Tetragonal PdCuIn4 from first principles

PdCuIn4 was built from PdZnIn4 (P4/mmm; itself a constructed crystal) by replacing Zn by Cu.

r2SCAN: meta-GGA DFT, gave the structure
PBEsol: plane-wave DFT, relaxed for itself

Computing times, on virtual CPUs of a shared AMD EPYC server
Method | k-points | One run
r2SCAN | 8×8×5 | 44 s on 1 CPU
PBEsol | 8×8×5 | 32 s on 1 CPU
HSE06 | 7×7×4 | 48 s on 4 CPUs
One run is the wall time to compute the 6-atom cell from scratch, at fixed geometry with those k-points, plus any analysis of its bands, orbitals and charges, which differs between methods.

The plasma energy is the unscreened one, from the bands' slopes on the Fermi surface, which was sampled on a fine grid of its own, and not on the k-mesh. It is not the plasmon's energy, which is shifted by transitions between bands. Among metals that have been measured, Drude fits to optical data mostly come within 10% of such values for simple and noble metals. They are up to about 40% lower for transition metals and their compounds, and lower still for strongly correlated ones. The mean over directions is a root mean square. The resistivity is only the part that phonons cause in a perfect, ordered crystal, by the Boltzmann equation with harmonic phonons and no thermal expansion. In tests, half of 74 compounds measured 1.1 to 2 times r2SCAN's value, or 1.2 to 2.1 times PBEsol's, in part from their defects. A quarter measured more, carbides often several times as much, and a few about a third less than was computed. The mean over directions is the inverse of the mean conductivity, and is near a polycrystal's value.

Property | Method and value
Formation energy (eV/atom) | r2SCAN gives −0.284, PBEsol gives −0.225
Volume per atom (Å³) | r2SCAN gives 21.28, PBEsol gives 20.92
Resistivity from phonons at 300 K (mean over directions), in μΩ cm | r2SCAN gives 6.48, PBEsol gives 6.25
Drude plasma energy (mean over directions), in eV | r2SCAN gives 7.47, PBEsol gives 7.30

It has no band gap in r2SCAN. It has none in HSE06 either.

At 0 K, r2SCAN finds no imaginary vibration in a supercell of 108 atoms.

Tetragonal, P4/mmm (No. 123), with a = 4.486 Å, c = 6.343 Å
Cu 1d (1/2, 1/2, 1/2)
Pd 1a (0, 0, 0)
In 4i (0, 1/2, 0.255)